Relaxed point defects in NaGa3Ag2Mg2S8 (P2)

Each is one defect in a periodic cell, named by the atoms that it adds and removes. Nearby atoms may have rearranged, and its site needn't be the most stable one. Unless it was free, the lattice is the bulk crystal's, which may come from another functional.

Ga in place of one Mg atom (Ag8Ga13Mg7Na4S32, charge -1), relaxed in r2SCAN:
64
Lattice="11.6528 0 -0.0227 5.8264 10.6624 -0.0113 5.7628 0 11.4496" pbc="T T T"
Na 11.649 0.014 0.02
Ga 2.917 2.71 0.036
Ga 5.842 5.27 0.008
S 12.677 6.77 1.028
S 10.143 4.016 1.177
S 4.331 4.072 1.237
S 7.149 6.513 1.401
S 7.533 1.415 1.465
S 1.688 1.47 1.468
S 15.927 9.315 1.64
S 10.036 9.432 1.61
Ag 5.828 2.727 2.799
Ag 11.611 2.683 2.812
Mg 8.716 5.264 2.845
Mg 11.566 8.018 2.777
Ga 14.545 10.619 2.835
Ga 2.897 0.077 2.864
Ga 14.445 5.885 2.933
Mg 5.907 8.039 2.898
S 13.164 9.321 4.032
S 7.398 9.455 4.108
S 9.91 1.416 4.215
S 4.125 1.492 4.22
S 10.316 6.488 4.274
S 7.304 3.993 4.509
S 13.036 3.953 4.498
S 16.448 6.699 4.551
Na 5.788 0.022 5.668
Na 11.62 0.065 5.736
Ga 8.714 2.611 5.715
Ga 14.547 2.681 5.666
Ga 11.593 5.244 5.702
Ag 8.73 8.001 5.704
Ag 14.547 7.979 5.697
Ga 5.95 5.334 5.856
S 15.997 4.007 6.93
S 10.119 3.973 6.975
S 12.88 6.516 7.079
S 7.483 1.409 7.174
S 13.372 1.462 7.176
S 18.886 6.525 7.26
S 10.082 9.389 7.342
S 15.869 9.413 7.357
Ga 14.536 0.012 8.546
Mg 14.431 5.209 8.462
Ga 8.683 0.021 8.602
Ag 5.786 2.637 8.574
Ag 11.61 2.604 8.559
Mg 11.624 8.025 8.556
Mg 17.422 8.028 8.56
Mg 8.744 5.235 8.679
S 15.957 6.502 9.833
S 13.134 9.399 9.799
S 18.979 9.421 9.752
S 15.733 1.416 9.964
S 9.857 1.475 9.979
S 10.354 6.512 10.018
S 13.064 3.964 10.189
S 18.858 4.002 10.187
Ga 17.271 5.353 11.274
Ag 20.4 8.015 11.344
Na 11.574 0.029 11.425
Ga 14.502 2.617 11.424
Ag 14.531 8.007 11.406

Mg in place of one Na atom (Ag16Ga24Mg17Na7S64, charge +1), relaxed in r2SCAN:
128
Lattice="0.0636 10.6624 -11.4609 -0.0636 10.6624 11.4609 11.6528 10.6624 -0.0227" pbc="T T T"
Ag 8.832 18.668 -11.455
S 4.373 14.688 -10.215
S 1.671 12.056 -10.08
S 7.198 17.173 -10.065
S 10.286 20.173 -9.952
Ga 2.915 10.628 -8.602
S 7.522 20.052 -7.475
S 1.554 9.378 -7.359
S 4.091 12.123 -7.286
S 4.584 17.23 -7.15
S 10.379 17.189 -7.194
S 10.011 22.81 -7.235
S 1.519 14.716 -6.973
S 7.329 14.661 -6.965
Ga 2.931 13.319 -5.755
Ag 2.96 8.026 -5.729
Na 5.858 10.799 -5.742
Ga 5.859 15.988 -5.742
Ag 8.781 18.688 -5.748
Na 5.855 21.242 -5.743
Na 11.672 21.384 -5.718
Ga 11.678 26.654 -5.736
S 4.388 14.661 -4.519
S 10.198 14.717 -4.51
S 10.199 25.341 -4.508
S 1.321 6.548 -4.33
S 1.748 12.126 -4.256
S 1.338 17.19 -4.29
S 7.134 17.23 -4.333
S 7.541 22.756 -4.304
S 7.626 12.123 -4.199
S 4.323 9.413 -4.11
S 10.108 20.053 -4.101
S 4.195 20.05 -4.007
Mg 5.856 8.045 -2.877
Mg 0.02 8.051 -2.866
Ga 2.944 10.677 -2.878
Ag 5.845 13.332 -2.872
Ag 11.634 13.374 -2.9
Mg 2.94 15.924 -2.876
Mg 8.755 16.022 -2.894
Mg 5.812 18.704 -2.852
Ga 8.739 21.345 -2.889
Ag 11.665 23.99 -2.888
Mg 8.745 26.617 -2.878
Mg 11.666 29.337 -2.861
S 1.574 9.403 -1.652
S 7.367 20.069 -1.661
S 7.425 9.386 -1.638
S 4.13 12.117 -1.489
S 1.432 20.171 -1.528
S 4.104 22.808 -1.466
S 9.935 22.778 -1.509
S 4.535 6.542 -1.424
S 10.047 12.058 -1.406
S 4.521 17.17 -1.42
S 10.356 17.223 -1.434
S 10.358 27.834 -1.426
S 1.464 4.054 -1.26
S 7.345 14.686 -1.267
S 7.293 25.329 -1.256
S 1.488 14.662 -1.243
Mg 0 0.099 -0.001
Ga 2.878 2.704 -0.022
Ga 0.001 5.357 0.001
Ag 2.928 8.044 -0.005
Na 5.838 10.712 -0.015
Ga 2.922 13.308 -0.002
Ga 8.778 13.367 0
Ga 0.001 15.944 0
Ga 5.837 15.971 -0.002
Ag 2.893 18.662 -0.031
Ag 8.729 18.706 -0.022
Na 5.812 21.375 -0.008
Na 11.648 21.372 -0.026
Ga 8.732 23.971 -0.021
Ga 5.818 26.634 -0.02
S 4.36 14.668 1.234
S 10.19 14.719 1.238
S 10.166 25.325 1.22
S 1.298 6.562 1.411
S 7.55 12.145 1.441
S 1.296 17.173 1.403
S 7.119 17.205 1.401
S 1.716 12.111 1.481
S 7.524 22.777 1.464
S 4.285 9.406 1.64
S 4.228 20.046 1.617
S 10.079 20.064 1.63
Mg 5.843 8.041 2.829
Ga 8.778 10.754 2.808
Mg -0.011 18.675 2.839
Mg 11.633 18.713 2.844
Ag 5.812 23.994 2.849
Ag 0.023 2.711 2.873
Mg 2.898 5.36 2.873
Ga 2.912 10.682 2.866
Ag -0.007 13.328 2.863
Ag 5.811 13.329 2.871
Mg 2.908 15.954 2.856
Mg 8.721 16 2.864
Mg 5.797 18.707 2.856
Ga 8.71 21.34 2.856
Mg 8.713 26.587 2.853
S 1.543 9.393 4.08
S 7.331 20.076 4.088
S 9.907 22.79 4.231
S 4.11 12.096 4.278
S 4.497 17.19 4.303
S 10.332 17.21 4.307
S 1.456 14.677 4.486
S 7.28 14.691 4.47
Ag 2.875 8.026 5.722
Na -0.023 10.722 5.698
Ga 2.893 13.325 5.729
Ga 8.699 13.325 5.709
Ga -0.023 15.991 5.713
Ga 5.795 15.983 5.719
Ag 8.694 18.689 5.706
Ga 8.723 23.982 5.731
S 4.309 14.693 6.969
S 7.093 17.191 7.137
S 1.644 12.145 7.211
S 10.099 20.039 7.339
Ga 2.812 10.752 8.631
Ag 5.781 13.329 8.566
Mg 2.867 15.999 8.576
Ga 8.738 21.29 8.58

Ga in place of one Mg atom (Ag16Ga25Mg15Na8S64, charge +1), relaxed in r2SCAN:
128
Lattice="0.0636 10.6624 -11.4609 -0.0636 10.6624 11.4609 11.6528 10.6624 -0.0227" pbc="T T T"
Ga 2.972 13.32 -11.445
S 4.395 14.688 -10.2
S 7.175 17.194 -10.06
S 1.765 12.107 -9.983
S 10.145 20.045 -9.841
Mg 0.047 8.036 -8.597
Ga 2.959 10.669 -8.597
Ag 0.05 13.315 -8.597
Mg 2.974 15.99 -8.577
S 1.599 9.385 -7.373
S 7.417 20.061 -7.384
S 4.166 12.115 -7.23
S 10.388 17.196 -7.165
S 9.982 22.774 -7.234
S 4.571 17.197 -7.144
S 1.528 14.687 -6.991
S 7.35 14.667 -6.992
Na 5.867 10.688 -5.754
Ag 8.768 18.672 -5.755
Ag 2.944 8.01 -5.736
Na 0.032 10.699 -5.732
Ga 2.964 13.308 -5.742
Ga 0.093 15.986 -5.735
Ga 5.866 15.958 -5.737
Ag 2.962 18.657 -5.714
S 10.201 25.393 -4.568
S 4.378 14.672 -4.497
S 10.21 14.671 -4.505
S 1.328 6.514 -4.32
S 1.737 12.126 -4.264
S 7.565 12.105 -4.272
S 1.339 17.203 -4.304
S 7.153 17.182 -4.33
S 7.568 22.797 -4.275
S 4.29 9.394 -4.099
S 4.294 20.063 -4.105
S 10.106 20.056 -4.114
Mg 5.841 8.041 -2.878
Ga 2.925 10.68 -2.88
Ga 8.755 10.679 -2.87
Ag 5.843 13.318 -2.876
Mg 2.938 15.949 -2.861
Mg 8.745 15.948 -2.891
Mg 5.842 18.692 -2.877
Mg 11.666 18.694 -2.919
Ga 8.748 21.345 -2.892
Ag 11.654 24.022 -2.924
Mg 8.751 26.621 -2.876
Ag 0.034 2.695 -2.829
S 1.546 9.392 -1.665
S 7.387 9.396 -1.652
S 1.577 20.055 -1.639
S 7.39 20.062 -1.648
S 4.12 12.104 -1.479
S 9.945 12.127 -1.487
S 4.114 22.798 -1.481
S 9.948 22.797 -1.516
S 4.529 6.524 -1.426
S 4.53 17.184 -1.423
S 10.344 17.202 -1.449
S 10.353 27.838 -1.432
S 7.303 14.676 -1.255
S 1.48 4.07 -1.184
S 1.473 14.674 -1.247
S 7.302 25.333 -1.238
Ag 2.915 8.03 -0.062
Na 11.621 21.35 -0.062
Ag 8.737 8.011 -0.022
Na 5.811 10.682 0.01
Na 11.649 10.696 -0.022
Ga 2.906 13.315 -0.016
Ga 8.715 13.307 -0.011
Ga 0.002 15.975 0.007
Ga 5.815 15.961 -0.013
Ga 11.589 15.987 -0.016
Ag 2.922 18.676 0.001
Ag 8.729 18.66 -0.042
Na 5.828 21.382 -0.004
Ga 8.752 23.983 -0.012
Ga 5.818 26.635 -0.002
S 4.333 14.666 1.238
S 10.154 14.684 1.238
S 10.167 25.347 1.23
S 1.661 12.095 1.447
S 1.296 17.195 1.41
S 7.113 17.2 1.392
S 1.226 6.61 1.458
S 7.516 12.112 1.477
S 7.604 22.708 1.472
S 4.225 9.342 1.643
S 4.268 20.062 1.633
S 10.164 19.94 1.672
Ga 2.85 10.658 2.794
Ga 8.724 10.669 2.845
Mg 8.71 15.993 2.824
Mg 5.799 18.694 2.845
Ag 5.845 23.964 2.823
Ga -0.016 8.012 2.865
Mg 5.823 8.029 2.866
Ag 5.778 13.302 2.884
Ag -0.014 13.352 2.865
Mg 2.899 15.984 2.856
Ga 8.767 21.321 2.918
Mg 8.721 26.645 2.852
S 1.453 9.277 4.04
S 7.392 20.01 4.073
S 4.015 12.049 4.235
S 4.507 17.197 4.308
S 10.396 17.272 4.251
S 9.96 22.758 4.262
S 7.286 14.693 4.444
S 1.452 14.688 4.477
Na 5.791 10.72 5.709
Ga 2.864 13.321 5.719
Ga 8.708 13.321 5.688
Ga 5.799 15.973 5.711
Ga 8.713 23.977 5.724
Ga 11.615 26.638 5.702
Na -0.007 10.681 5.776
Ag 8.713 18.687 5.762
S 4.315 14.669 6.945
S 7.09 17.186 7.133
S 1.67 12.132 7.222
S 10.069 20.049 7.378
Mg -0.046 8.029 8.628
Ga 2.869 10.682 8.599
Ag 5.78 13.338 8.582
Mg 2.867 15.959 8.584

Na in place of one Mg atom (Ag16Ga24Mg15Na9S64, charge -1), relaxed in r2SCAN:
128
Lattice="0.0636 10.6624 -11.4609 -0.0636 10.6624 11.4609 11.6528 10.6624 -0.0227" pbc="T T T"
S 4.514 14.618 -10.316
S 7.191 17.171 -10.08
S 1.793 12.149 -10.006
S 10.172 20.081 -9.849
Ga 2.96 10.716 -8.601
Ag 5.862 13.359 -8.565
Mg 5.904 18.677 -8.597
Mg 11.699 18.708 -8.62
S 1.592 9.412 -7.385
S 7.452 20.057 -7.398
S 4.127 12.147 -7.195
S 10.39 17.192 -7.172
S 9.971 22.813 -7.238
S 7.354 14.699 -6.96
S 4.689 17.31 -7.022
S 1.402 14.612 -6.884
Ag 2.943 8.043 -5.742
Na 5.84 10.747 -5.739
Na 0.045 10.759 -5.748
Ga 2.908 13.356 -5.714
Ga 5.901 16.038 -5.694
Ag 8.778 18.69 -5.738
Ga 8.751 23.977 -5.737
Ga 11.66 26.597 -5.709
S 4.383 14.702 -4.492
S 10.223 14.664 -4.52
S 10.15 25.333 -4.464
S 1.327 6.539 -4.327
S 7.572 12.127 -4.267
S 1.305 17.19 -4.299
S 7.214 17.201 -4.258
S 7.54 22.75 -4.284
S 1.745 12.114 -4.222
S 4.303 9.405 -4.099
S 4.287 20.039 -4.082
S 10.132 20.096 -4.123
Ag 0.033 2.67 -2.853
Mg 2.921 5.317 -2.859
Mg 5.842 8.039 -2.884
Ga 2.928 10.675 -2.865
Ga 8.756 10.682 -2.883
Ag 5.827 13.334 -2.892
Mg 8.754 15.906 -2.883
Mg 2.935 15.978 -2.882
Mg 5.856 18.706 -2.859
Mg 11.654 18.707 -2.906
Ga 8.754 21.347 -2.882
Ag 5.846 23.989 -2.878
Ag 11.665 23.987 -2.886
S 1.57 9.376 -1.66
S 7.394 9.392 -1.66
S 1.555 20.066 -1.641
S 7.378 20.094 -1.641
S 4.128 12.106 -1.471
S 9.94 12.128 -1.5
S 10.295 17.201 -1.508
S 4.111 22.778 -1.519
S 9.968 22.75 -1.48
S 4.552 6.528 -1.444
S 4.53 17.2 -1.415
S 10.365 27.865 -1.422
S 1.474 4.039 -1.251
S 7.359 25.333 -1.298
S 1.489 14.686 -1.245
S 7.287 14.663 -1.245
Ga 11.608 16.039 -0.073
Ga 5.849 26.598 -0.054
Na 0.018 0.086 -0.003
Ag 2.932 8.008 -0.006
Ag 8.737 8.024 -0.003
Na 0.014 10.65 0.017
Na 5.829 10.693 -0.006
Ga 2.913 13.315 -0.006
Ga 8.733 13.322 -0.008
Ga 0.008 15.977 0.002
Ga 5.823 15.98 -0.007
Ag 2.918 18.703 -0.002
Ag 8.734 18.689 -0.029
Na 5.811 21.42 0.005
Ga 8.758 23.977 -0.026
S 4.338 14.683 1.236
S 10.157 14.7 1.194
S 10.181 25.344 1.221
S 1.166 6.653 1.276
S 1.298 17.198 1.417
S 7.119 17.192 1.408
S 1.71 12.105 1.472
S 7.527 12.11 1.462
S 7.536 22.814 1.475
S 4.279 9.38 1.645
S 4.264 20.075 1.645
S 10.056 20.057 1.634
Ag -0.011 2.694 2.822
Mg 11.605 18.678 2.831
Ga 8.708 21.354 2.846
Mg 8.715 26.625 2.845
Na 2.889 5.367 2.862
Ga 2.897 10.652 2.859
Ga 8.738 10.69 2.851
Ag -0.008 13.325 2.863
Ag 5.806 13.324 2.853
Mg 2.897 15.971 2.859
Mg 8.731 15.962 2.851
Mg 5.811 18.709 2.856
S 1.517 9.377 4.074
S 7.34 20.079 4.086
S 4.085 12.107 4.244
S 9.922 22.773 4.232
S 4.495 17.198 4.302
S 10.321 17.168 4.314
S 1.456 14.682 4.483
S 7.265 14.681 4.476
Ag 2.868 8.004 5.724
Na 5.777 10.652 5.701
Ga 2.883 13.315 5.724
Ga -0.029 15.981 5.726
Ga 5.786 15.976 5.717
Ag 8.715 18.68 5.697
Na 11.619 21.353 5.699
Ga 8.717 23.985 5.703
S 4.304 14.686 6.964
S 7.082 17.203 7.119
S 1.666 12.105 7.188
S 10.054 20.053 7.355
Mg -0.047 8.039 8.603
Ga 2.866 10.675 8.585
Mg 8.691 16.001 8.579
Ga 2.886 13.358 11.434

One Ag vacancy (Ag15Ga24Mg16Na8S64, charge -1), relaxed in r2SCAN:
127
Lattice="0.0636 10.6624 -11.4609 -0.0636 10.6624 11.4609 11.6528 10.6624 -0.0227" pbc="T T T"
S 4.426 14.687 -10.237
S 7.192 17.207 -10.059
S 1.762 12.298 -9.863
S 10.154 20.093 -9.83
Mg 0.049 8.075 -8.595
Ga 2.933 10.757 -8.627
Ag 5.859 13.33 -8.598
Mg 2.898 15.871 -8.584
S 1.596 9.43 -7.382
S 7.429 20.081 -7.395
S 9.986 22.956 -7.347
S 4.17 12.113 -7.179
S 4.544 17.168 -7.181
S 10.396 17.203 -7.171
S 1.44 14.583 -7.004
S 7.344 14.691 -6.984
Na 11.627 21.491 -5.856
Ag 2.936 8.048 -5.756
Ga 2.912 13.344 -5.758
Ga 0.056 15.924 -5.756
Ag 8.774 18.703 -5.752
Ga 8.777 23.957 -5.77
Na 5.87 10.71 -5.725
Ga 8.773 13.329 -5.747
Ga 5.838 15.98 -5.746
S 4.369 14.688 -4.494
S 10.206 14.69 -4.51
S 10.187 25.347 -4.508
S 1.332 6.54 -4.321
S 1.727 12.11 -4.26
S 7.576 12.126 -4.26
S 1.317 17.179 -4.313
S 7.148 17.198 -4.339
S 7.556 22.773 -4.265
S 4.291 9.393 -4.089
S 4.274 20.04 -4.088
S 10.15 20.09 -4.133
Mg 2.921 5.312 -2.853
Mg 5.843 8.04 -2.876
Ga 2.912 10.683 -2.881
Ga 8.773 10.686 -2.868
Ag 5.844 13.341 -2.876
Mg 2.931 15.977 -2.874
Mg 8.751 15.977 -2.878
Mg 5.84 18.694 -2.877
Mg 11.662 18.7 -2.891
Ga 8.758 21.338 -2.896
Ag 11.665 24.001 -2.904
Mg 8.762 26.636 -2.899
Ag 0.023 2.677 -2.848
S 7.395 9.394 -1.662
S 7.406 20.04 -1.664
S 1.565 9.386 -1.644
S 1.533 20.093 -1.616
S 4.11 12.127 -1.492
S 9.958 12.113 -1.49
S 4.127 22.775 -1.488
S 9.942 22.781 -1.497
S 4.542 6.539 -1.423
S 4.532 17.199 -1.413
S 10.365 17.178 -1.438
S 10.351 27.865 -1.431
S 7.314 14.689 -1.255
S 7.316 25.36 -1.26
S 1.497 4.024 -1.243
S 1.477 14.691 -1.243
Ag 2.907 8.001 0.004
Ag 8.756 8.05 0.002
Na 5.815 10.711 -0.027
Ga 2.909 13.328 -0.007
Ga 8.769 13.342 0.009
Ga 11.626 15.925 0.006
Ga 5.841 15.98 -0.006
Ag 2.914 18.705 -0.001
Ag 8.744 18.657 -0.009
Na 5.834 21.36 -0.015
Na 11.649 21.364 -0.028
Ga 2.906 23.957 0.018
Ga 8.736 23.988 -0.021
Ga 5.827 26.644 -0.001
Ga 11.648 26.65 -0.021
Na 0.061 0.169 0.107
S 4.338 14.689 1.23
S 10.166 25.35 1.224
S 10.241 14.583 1.253
S 1.296 6.508 1.411
S 7.513 12.11 1.432
S 1.289 17.202 1.418
S 7.137 17.168 1.428
S 1.703 12.117 1.472
S 7.535 22.785 1.467
S 4.262 9.394 1.635
S 10.096 20.05 1.629
S 4.254 20.084 1.645
Ag 5.826 13.331 2.845
Mg 8.785 15.877 2.832
Mg 5.807 18.705 2.845
Ga 8.726 21.336 2.847
Mg -0.016 7.999 2.865
Mg 5.813 8.041 2.864
Ga 2.895 10.673 2.861
Ga 8.751 10.753 2.877
Ag -0.014 13.336 2.864
Mg 2.899 15.982 2.858
Mg 8.722 26.645 2.851
S 1.525 9.388 4.079
S 7.359 20.058 4.074
S 4.084 12.124 4.241
S 9.917 22.782 4.235
S 4.494 17.206 4.306
S 10.324 17.173 4.3
S 1.453 14.689 4.484
S 7.258 14.688 4.483
Ag 2.877 7.995 5.714
Na -0.03 10.7 5.733
Na 5.784 10.698 5.723
Ga 2.883 13.326 5.73
Ga -0.03 15.988 5.731
Ga 5.793 15.981 5.711
Ag 8.721 18.671 5.706
S 4.303 14.696 6.969
S 7.08 17.201 7.131
S 1.675 12.117 7.204
S 10.057 20.051 7.358
Mg -0.041 8.039 8.604
Ga 2.859 10.677 8.605
Ag 5.779 13.335 8.584
